Relaxed point defects in NiRh3O8 (Pmmm)

Each is one defect in a periodic cell, named by the atoms that it adds and removes. Nearby atoms may have rearranged, and its site needn't be the most stable one. Unless it was free, the lattice is the bulk crystal's, which may come from another functional.

One O vacancy (Ni18O143Rh54, net moment 2.2 μB), relaxed in r2SCAN:
215
Lattice="0 0 -9.1673 0 -12.5341 -9.1673 -18.8684 0 -18.3347" pbc="T T T"
O -18.861 -10.663 -35.141
O -17.739 -12.494 -33.572
Ni -15.854 -12.53 -33.615
O -15.784 -11.327 -32.086
O -18.863 -8.146 -32.086
O -17.739 -12.494 -30.6
Ni -15.854 -12.53 -30.556
O -16.959 -9.409 -30.558
O -17.691 -6.263 -30.557
O -15.822 -11.338 -29.004
O -18.861 -10.663 -29.03
O -12.603 -10.628 -29.032
Rh -15.751 -9.394 -29.029
O -18.861 -8.147 -29.03
O -15.799 -7.47 -29.031
O -16.965 -9.395 -27.502
O -14.527 -9.398 -27.502
Rh -12.602 -9.412 -27.502
O -17.689 -6.262 -27.502
Ni -15.829 -6.26 -27.502
O -16.961 -3.179 -27.502
O -15.822 -11.338 -26
O -9.429 -11.325 -25.973
O -12.603 -10.628 -25.972
Rh -15.751 -9.394 -25.975
O -12.603 -8.193 -25.974
O -18.861 -8.147 -25.974
O -15.799 -7.47 -25.973
Rh -12.67 -6.277 -25.974
O -15.768 -5.061 -25.971
Rh -15.745 -3.128 -25.977
O -18.803 -1.869 -25.977
O -14.523 -3.095 -24.452
O -16.959 -9.409 -24.446
O -14.527 -9.4 -24.45
Rh -12.603 -9.412 -24.446
O -10.669 -9.408 -24.445
O -17.691 -6.263 -24.447
Ni -15.83 -6.26 -24.445
O -13.913 -6.288 -24.446
O -11.405 -6.273 -24.446
O -16.953 -3.15 -24.446
Rh -18.864 -3.136 -24.448
Rh -6.207 -12.533 -22.918
O -9.428 -11.323 -22.918
O -12.624 -10.63 -22.918
O -6.258 -10.618 -22.918
Rh -15.746 -9.399 -22.918
Rh -9.436 -9.402 -22.918
O -12.606 -8.192 -22.918
O -15.806 -7.471 -22.918
O -9.436 -7.485 -22.918
Rh -12.671 -6.276 -22.918
O -15.776 -5.057 -22.918
O -12.626 -4.361 -22.918
Rh -15.743 -3.122 -22.918
O -18.849 -1.888 -22.918
O -15.82 -1.2 -22.918
O -4.968 -12.532 -21.384
O -14.527 -9.4 -21.387
Rh -12.603 -9.412 -21.391
O -10.669 -9.408 -21.392
O -8.204 -9.403 -21.39
Rh -6.273 -9.401 -21.39
Ni -15.83 -6.26 -21.391
O -13.913 -6.288 -21.391
O -11.405 -6.273 -21.391
Rh -9.435 -6.271 -21.39
O -16.953 -3.15 -21.39
Rh -18.864 -3.136 -21.388
O -14.523 -3.095 -21.384
Rh -12.599 -3.144 -21.39
O -10.666 -3.146 -21.392
O -13.918 -0.029 -21.374
Rh -6.201 -12.533 -19.857
O -9.429 -11.325 -19.864
O -3.07 -11.313 -19.876
O -6.258 -10.618 -19.861
Rh -9.437 -9.403 -19.863
O -12.603 -8.193 -19.863
O -6.271 -8.182 -19.863
O -9.436 -7.485 -19.863
Rh -12.67 -6.277 -19.863
O -15.768 -5.061 -19.866
O -9.435 -5.058 -19.863
O -12.621 -4.362 -19.863
Rh -15.745 -3.128 -19.86
Rh -9.433 -3.137 -19.863
O -18.803 -1.869 -19.86
O -12.579 -1.926 -19.863
Rh -12.633 -0.01 -19.868
O -15.906 -1.195 -19.825
Ni -3.007 -12.514 -18.335
O -10.669 -9.407 -18.335
O -8.204 -9.403 -18.335
Rh -6.271 -9.401 -18.335
O -4.349 -9.387 -18.335
O -13.913 -6.287 -18.335
O -11.405 -6.272 -18.335
Rh -9.434 -6.271 -18.335
O -7.464 -6.266 -18.335
O -4.954 -6.27 -18.335
O -14.523 -3.103 -18.335
Rh -12.596 -3.144 -18.335
O -10.664 -3.146 -18.335
O -8.201 -3.14 -18.335
Ni -15.696 -0.001 -18.335
O -13.823 -0.015 -18.335
O -11.371 -0.004 -18.335
Rh -6.201 -12.533 -16.813
O -3.07 -11.313 -16.793
O -6.258 -10.618 -16.808
Rh -9.437 -9.403 -16.807
Rh -3.128 -9.383 -16.805
O -6.271 -8.182 -16.807
O -9.436 -7.485 -16.807
O -3.073 -7.456 -16.812
Rh -6.199 -6.266 -16.807
O -9.435 -5.058 -16.807
O -12.621 -4.362 -16.807
O -6.253 -4.352 -16.807
Rh -9.433 -3.137 -16.807
O -12.579 -1.926 -16.806
O -15.906 -1.195 -16.844
O -9.428 -1.219 -16.805
Rh -12.633 -0.01 -16.802
O -4.968 -12.532 -15.285
Ni -3.08 -12.513 -15.258
O -8.204 -9.403 -15.279
Rh -6.273 -9.401 -15.279
O -4.35 -9.37 -15.279
O -1.916 -9.385 -15.279
Rh -0.002 -9.393 -15.282
Rh -9.435 -6.271 -15.279
O -7.465 -6.266 -15.279
O -4.955 -6.27 -15.279
Ni -3.036 -6.246 -15.282
Rh -12.599 -3.144 -15.279
O -10.666 -3.146 -15.278
O -8.201 -3.139 -15.279
Rh -6.269 -3.135 -15.279
O -4.346 -3.125 -15.28
O -13.918 -0.029 -15.295
O -11.398 -0.004 -15.263
Rh -9.429 -0.004 -15.276
O -7.465 0.001 -15.28
Ni -0.043 -12.527 -13.751
O -3.122 -11.31 -13.751
O -0.046 -10.644 -13.751
Rh -3.13 -9.371 -13.751
O -6.272 -8.182 -13.751
O -3.071 -7.454 -13.751
Rh -6.199 -6.266 -13.751
O -9.435 -5.058 -13.751
O -3.066 -5.047 -13.751
O -6.255 -4.352 -13.751
Rh -9.433 -3.138 -13.751
Rh -3.125 -3.119 -13.751
O -12.598 -1.925 -13.751
O -6.269 -1.916 -13.751
O -9.427 -1.22 -13.751
Rh -12.677 -0.011 -13.751
Ni -3.08 -12.513 -12.244
O -4.35 -9.37 -12.223
O -1.916 -9.385 -12.223
Rh -0.002 -9.393 -12.22
O -7.465 -6.266 -12.223
O -4.955 -6.27 -12.223
O -1.176 -6.288 -12.222
Ni -3.036 -6.246 -12.22
O -8.201 -3.139 -12.223
Rh -6.269 -3.135 -12.223
O -4.346 -3.125 -12.223
O -1.91 -3.111 -12.223
O -11.398 -0.004 -12.239
Rh -9.429 -0.004 -12.226
O -7.465 0.001 -12.222
Rh -3.128 -9.383 -10.697
O -3.073 -7.456 -10.69
Rh -6.199 -6.266 -10.695
Ni 0.001 -6.262 -10.696
O -3.072 -5.044 -10.689
O -6.253 -4.352 -10.695
O -0.023 -4.385 -10.696
Rh -3.125 -3.108 -10.697
O -6.268 -1.916 -10.694
O -9.428 -1.219 -10.697
O -3.067 -1.187 -10.707
O -1.918 -9.397 -9.167
Rh -0.01 -9.395 -9.167
O -1.176 -6.291 -9.167
Ni -3.034 -6.247 -9.167
Rh -6.268 -3.135 -9.167
O -4.345 -3.107 -9.167
O -1.913 -3.097 -9.167
Rh -0.007 -3.136 -9.167
Rh -9.421 -0.004 -9.167
O -7.46 -0.001 -9.167
O -4.958 -0.001 -9.167
O -1.072 -0.013 -9.167
Ni 0.001 -6.262 -7.639
O -3.072 -5.044 -7.645
O -0.023 -4.385 -7.639
Rh -3.125 -3.108 -7.638
O -6.268 -1.916 -7.64
O -3.067 -1.187 -7.627
Ni -0.088 0.001 -7.549
O -1.176 -6.288 -6.113
O -1.91 -3.111 -6.111
O -1.253 -0.081 -6.034
Ni 0 -6.263 -4.584
O -0.016 -4.384 -4.584
O -3.154 -1.193 -4.584
O -1.253 -0.081 -3.134
Ni -0.088 0.001 -1.618
